Relaxed crystal structures

CdSeO4·H2O (P21/c), relaxed in r2SCAN:
{"group": "P2_1/c", "cell": {"a": 7.691, "b": 7.697, "c": 8.222, "beta": 120.88}, "sites": [["Cd", "4e", 0.2079, 0.2371, 0.2583], ["H", "4e", 0.1998, -0.0118, 0.5154], ["H", "4e", 0.4157, 0.0705, 0.6154], ["Se", "4e", 0.2628, 0.6161, 0.5177], ["O", "4e", 0.1095, 0.7245, 1.0012], ["O", "4e", 0.1173, 0.0107, 0.8362], ["O", "4e", 0.2702, 0.1011, 0.5403], ["O", "4e", 0.3431, 0.5068, 0.7175], ["O", "4e", 0.4577, 0.6954, 0.5144]]}

CdS2O7 (C2), relaxed in r2SCAN:
{"group": "C2", "cell": {"a": 8.63, "b": 5.139, "c": 6.772, "beta": 112.07}, "sites": [["Cd", "2a", 0, 0, 0], ["S", "4c", 0.1054, 0.4995, 0.7247], ["O", "2b", 0, 0.6428, 0.5], ["O", "4c", 0.0079, 0.3104, 0.2443], ["O", "4c", 0.1428, 0.7214, 0.8687], ["O", "4c", 0.2454, 0.8926, 0.2931]]}

CdS2O7 (P1), relaxed in r2SCAN:
{"group": "P1", "cell": {"a": 5.153, "b": 5.314, "c": 12.113, "alpha": 86.75, "beta": 89.36, "gamma": 61.24}, "sites": [["Cd", "1a", 0, 0, 0], ["Cd", "1a", 0.1198, 0.959, 0.5007], ["S", "1a", 0.3629, 0.3133, 0.135], ["S", "1a", 0.4342, 0.3585, 0.3698], ["S", "1a", 0.6782, 0.6633, 0.8631], ["S", "1a", 0.8226, 0.57, 0.63], ["O", "1a", 0.0096, 0.7047, 0.633], ["O", "1a", 0.1146, 0.5984, 0.1141], ["O", "1a", 0.2952, 0.6679, 0.3496], ["O", "1a", 0.304, 0.2692, 0.4599], ["O", "1a", 0.3366, 0.0837, 0.0867], ["O", "1a", 0.3459, 0.2326, 0.2658], ["O", "1a", 0.4093, 0.6866, 0.9103], ["O", "1a", 0.5953, 0.6897, 0.7318], ["O", "1a", 0.6147, 0.6734, 0.5373], ["O", "1a", 0.652, 0.2937, 0.1189], ["O", "1a", 0.729, 0.9047, 0.8789], ["O", "1a", 0.7552, 0.214, 0.3735], ["O", "1a", 0.9367, 0.3846, 0.8847], ["O", "1a", 0.979, 0.2598, 0.647]]}
